Relaxed structures: Pna21 MgSiN2(120) on P63/mmc AgAlO2(11-20)

1 cell of MgSiN2(120) on 1 of AgAlO2(11-20), with [001] along [1-100]; the film is strained by −0.1% and −0.9% in the plane and +0.4% along its normal. The learned potential PET-MAD placed the film on the substrate, for up to three pairs of terminations. DFT then relaxed up to 6 Å on each side of the interface, with the rest of the substrate held and the rest of the film rigid, and the same atoms of each slab alone.

The interface (26 Ag, 26 Al, 28 Mg, 56 N, 52 O and 28 Si atoms), relaxed in r2SCAN+rVV10:
216
Lattice="4.9696 0 0 0 12.2236 0 0 0 50.4" pbc="T T F"
O 3.514 0.934 6.918
Ag 3.475 3.053 6.856
O 3.511 5.17 6.922
O 1.46 7.045 6.919
Ag 1.503 9.163 6.857
O 1.459 11.281 6.925
Al 0.001 6.108 7.221
Al 0.001 12.221 7.221
Al 2.485 6.11 8.277
Al 2.485 12.222 8.275
O 0.892 0.98 8.439
Ag 0.902 3.055 8.353
O 0.891 5.129 8.44
O 4.079 7.09 8.438
Ag 4.072 9.167 8.352
O 4.079 11.242 8.441
O 3.331 0.947 9.82
Ag 3.35 3.056 9.803
O 3.33 5.163 9.822
O 1.64 7.058 9.821
Ag 1.623 9.167 9.803
O 1.639 11.276 9.821
Al 4.969 0 9.897
Al 4.969 6.112 9.896
Al 2.484 0.001 11.249
Al 2.485 6.112 11.25
O 0.833 0.955 11.285
Ag 0.843 3.057 11.258
O 0.832 5.155 11.285
O 4.137 7.067 11.285
Ag 4.129 9.168 11.258
O 4.136 11.268 11.286
Al 0 0 12.704
O 3.313 0.954 12.704
Ag 3.313 3.056 12.704
O 3.313 5.158 12.704
Al 0 6.112 12.704
O 1.657 7.065 12.704
Ag 1.657 9.168 12.704
O 1.657 11.27 12.704
Al 2.485 0 14.139
O 0.828 0.954 14.139
Ag 0.828 3.056 14.139
O 0.828 5.158 14.139
Al 2.485 6.112 14.139
O 4.141 7.065 14.139
Ag 4.141 9.168 14.139
O 4.141 11.27 14.139
Al 0 0 15.574
O 3.313 0.954 15.574
Ag 3.313 3.056 15.574
O 3.313 5.158 15.574
Al 0 6.112 15.574
O 1.657 7.065 15.574
Ag 1.657 9.168 15.574
O 1.657 11.27 15.574
Al 2.485 0 17.008
O 0.828 0.954 17.008
Ag 0.828 3.056 17.008
O 0.828 5.158 17.008
Al 2.485 6.112 17.008
O 4.141 7.065 17.008
Ag 4.141 9.168 17.008
O 4.141 11.27 17.008
Al 0 0 18.443
O 3.313 0.954 18.443
Ag 3.313 3.056 18.443
O 3.313 5.158 18.443
Al 0 6.112 18.443
O 1.657 7.065 18.443
Ag 1.657 9.168 18.443
O 1.657 11.27 18.443
O 0.828 0.961 19.865
Ag 0.884 3.052 19.856
O 0.826 5.149 19.878
Al 2.479 6.111 19.887
O 4.138 7.062 19.901
Ag 4.107 9.17 19.891
O 4.141 11.273 19.888
Al 2.482 12.222 19.886
Ag 3.453 3.055 21.228
Ag 1.578 9.161 21.235
Al 0.005 0.008 21.332
O 3.315 0.965 21.324
O 3.313 5.152 21.334
Al 4.967 6.094 21.333
O 1.645 7.049 21.309
O 1.656 11.262 21.28
O 0.836 0.944 22.714
Ag 1.177 3.029 22.703
Al 2.474 0.014 22.777
O 0.813 5.131 22.759
Al 2.475 6.086 22.78
Ag 3.889 9.178 22.795
O 4.128 11.334 22.804
O 4.12 7.002 22.856
Ag 3.89 2.96 23.923
Ag 1.319 9.161 23.949
O 1.699 11.187 24.038
O 1.676 7.107 24.07
Al 0.111 6.152 24.197
O 3.074 5.006 24.273
Al 0.099 12.08 24.267
O 3.045 0.987 24.364
N 0.498 1.393 25.489
N 4.698 10.646 25.693
Si 2.177 1.478 25.757
Si 2.288 4.708 25.762
N 0.544 5.013 25.753
Mg 2.547 10.828 25.793
Mg 2.177 7.571 25.938
N 0.007 7.655 26.066
N 2.637 3.1 26.338
Mg 4.844 3.096 26.576
Si 4.554 9.257 26.716
N 2.97 5.859 26.814
Mg 4.723 0.081 26.894
N 2.644 0.313 26.941
Si 4.676 6.161 26.864
N 2.824 9.162 27.002
N 0.381 9.407 28.286
Mg 2.292 3.217 28.508
N 0.176 6.066 28.521
Si 2.106 9.404 28.54
Si 2.173 0.231 28.602
N 0.457 0.412 28.737
Mg 2.24 6.281 28.679
N 0.147 3.22 28.754
N 2.602 10.911 29.293
N 2.937 1.517 29.467
Si 4.672 4.728 29.548
Mg 4.702 7.88 29.496
Mg 4.694 10.903 29.546
Si 4.664 1.705 29.56
N 2.591 8.083 29.615
N 2.946 4.724 29.788
N 0.443 4.96 31.097
N 0.135 1.632 31.254
Si 2.17 4.966 31.323
Si 2.17 8.018 31.319
Mg 2.231 11.009 31.342
Mg 2.233 1.862 31.367
N 0.443 8.213 31.42
N 0.135 11.004 31.59
N 2.62 6.494 32.045
N 2.927 9.285 32.218
Si 4.656 0.309 32.312
Mg 4.716 3.414 32.27
Mg 4.717 6.488 32.294
Si 4.655 9.48 32.317
N 2.618 3.644 32.382
N 2.928 0.315 32.539
N 0.443 0.516 33.855
N 0.135 9.411 34.013
Si 2.17 0.521 34.081
Si 2.17 3.574 34.078
Mg 2.231 6.565 34.101
Mg 2.233 9.641 34.125
N 0.443 3.769 34.178
N 0.135 6.56 34.349
N 2.62 2.049 34.803
N 2.927 4.841 34.976
Mg 4.716 11.194 35.028
Mg 4.717 2.044 35.052
Si 4.655 5.036 35.076
Si 4.656 8.089 35.071
N 2.618 11.424 35.14
N 2.928 8.094 35.297
N 0.443 8.295 36.614
N 0.135 4.967 36.772
Si 2.17 8.301 36.84
Si 2.17 11.353 36.836
Mg 2.231 2.121 36.86
Mg 2.233 5.197 36.884
N 0.443 11.548 36.937
N 0.135 2.115 37.108
N 2.62 9.829 37.562
N 2.927 0.397 37.735
Si 4.655 0.591 37.834
Si 4.656 3.645 37.83
Mg 4.716 6.75 37.787
Mg 4.717 9.824 37.811
N 2.618 6.98 37.899
N 2.928 3.65 38.056
N 0.442 3.843 39.375
N 0.145 0.518 39.522
Mg 2.225 0.734 39.639
Si 2.171 3.855 39.602
Si 2.181 6.92 39.603
Mg 2.237 9.906 39.637
N 0.451 7.114 39.679
N 0.143 9.896 39.86
N 2.604 5.382 40.335
Mg 4.704 2.261 40.488
Mg 4.698 5.403 40.453
N 2.937 8.175 40.505
N 2.6 2.528 40.649
Si 4.652 8.385 40.56
Si 4.639 11.421 40.585
N 2.928 11.45 40.769
N 0.444 11.597 42.131
N 0.179 8.255 42.273
Si 2.197 2.382 42.366
Si 2.204 11.563 42.384
N 0.45 2.599 42.493
Mg 2.172 5.45 42.494
N 0.153 5.42 42.577
Mg 2.214 8.539 42.557
N 2.625 0.903 43.032
Si 4.513 3.905 42.954
Si 4.408 6.925 43.007
Mg 4.627 0.861 43.238
N 2.919 3.706 43.201
Mg 4.635 10.033 43.237
N 2.648 10.289 43.376
N 2.908 6.946 43.567

The strained slab of Pna21 MgSiN2(120) alone (28 Mg, 56 N and 28 Si atoms), relaxed in r2SCAN+rVV10:
112
Lattice="4.9696 0 0 0 12.2236 0 0 0 32" pbc="T T F"
N 0.424 1.648 7.001
N 0.171 10.53 7.193
Mg 2.143 7.742 7.329
Mg 2.161 10.782 7.311
N 0.429 4.887 7.371
N 0.146 7.691 7.537
Si 1.924 1.669 7.567
Si 2.024 4.695 7.618
Mg 4.702 0.057 8.008
N 2.642 3.177 7.989
Mg 4.661 3.145 8.073
N 2.932 6.003 8.076
Si 4.68 6.213 8.201
Si 4.687 9.254 8.181
N 2.661 0.33 8.297
N 2.928 9.224 8.439
N 0.44 9.372 9.8
N 0.112 6.074 9.92
Si 2.169 0.213 10.011
Si 2.153 9.401 9.984
N 0.452 0.425 10.063
Mg 2.212 3.204 10.114
Mg 2.217 6.338 10.075
N 0.122 3.22 10.231
N 2.628 10.925 10.713
N 2.934 1.49 10.89
Mg 4.707 7.868 10.934
Mg 4.721 10.919 10.929
Si 4.666 1.681 10.967
Si 4.655 4.747 10.969
N 2.627 8.081 11.053
N 2.923 4.761 11.198
N 0.442 4.952 12.519
N 0.134 1.624 12.677
Si 2.169 4.958 12.745
Si 2.169 8.01 12.741
Mg 2.232 1.854 12.789
N 0.442 8.205 12.842
Mg 2.23 11.002 12.765
N 0.134 10.996 13.013
N 2.619 6.486 13.467
N 2.926 9.277 13.64
Si 4.655 0.302 13.735
Mg 4.715 3.407 13.692
Mg 4.716 6.481 13.716
Si 4.654 9.472 13.739
N 2.618 3.637 13.804
N 2.927 0.307 13.961
N 0.442 0.508 15.278
N 0.134 9.404 15.435
Si 2.169 0.514 15.504
Si 2.169 3.566 15.5
Mg 2.23 6.558 15.523
Mg 2.232 9.634 15.548
N 0.442 3.761 15.601
N 0.134 6.552 15.771
N 2.619 2.042 16.226
N 2.926 4.833 16.398
Mg 4.716 2.037 16.474
Si 4.654 5.028 16.498
Si 4.655 8.081 16.493
Mg 4.715 11.186 16.451
N 2.618 11.416 16.563
N 2.927 8.086 16.72
N 0.442 8.287 18.036
N 0.134 4.959 18.194
Mg 2.23 2.114 18.282
Mg 2.232 5.189 18.306
Si 2.169 8.293 18.262
Si 2.169 11.346 18.258
N 0.442 11.541 18.359
N 0.134 2.108 18.53
N 2.619 9.821 18.984
N 2.926 0.389 19.157
Mg 4.715 6.742 19.209
Mg 4.716 9.816 19.233
Si 4.654 0.584 19.257
Si 4.655 3.637 19.252
N 2.618 6.972 19.321
N 2.927 3.642 19.478
N 0.441 3.835 20.797
N 0.144 0.51 20.945
Si 2.171 3.847 21.025
Si 2.18 6.913 21.025
Mg 2.224 0.726 21.061
N 0.45 7.106 21.101
Mg 2.236 9.899 21.059
N 0.142 9.888 21.283
N 2.603 5.374 21.758
Mg 4.703 2.254 21.91
Mg 4.697 5.395 21.876
N 2.936 8.168 21.927
Si 4.652 8.377 21.982
Si 4.638 11.414 22.008
N 2.599 2.52 22.071
N 2.927 11.442 22.191
N 0.443 11.59 23.553
N 0.178 8.247 23.695
Si 2.196 2.375 23.788
Si 2.204 11.556 23.807
N 0.449 2.592 23.915
Mg 2.171 5.442 23.916
N 0.152 5.413 23.999
Mg 2.213 8.531 23.979
Si 4.512 3.897 24.377
Si 4.407 6.917 24.43
N 2.624 0.896 24.454
N 2.919 3.698 24.623
Mg 4.627 0.854 24.66
Mg 4.634 10.025 24.659
N 2.647 10.281 24.799
N 2.907 6.938 24.989
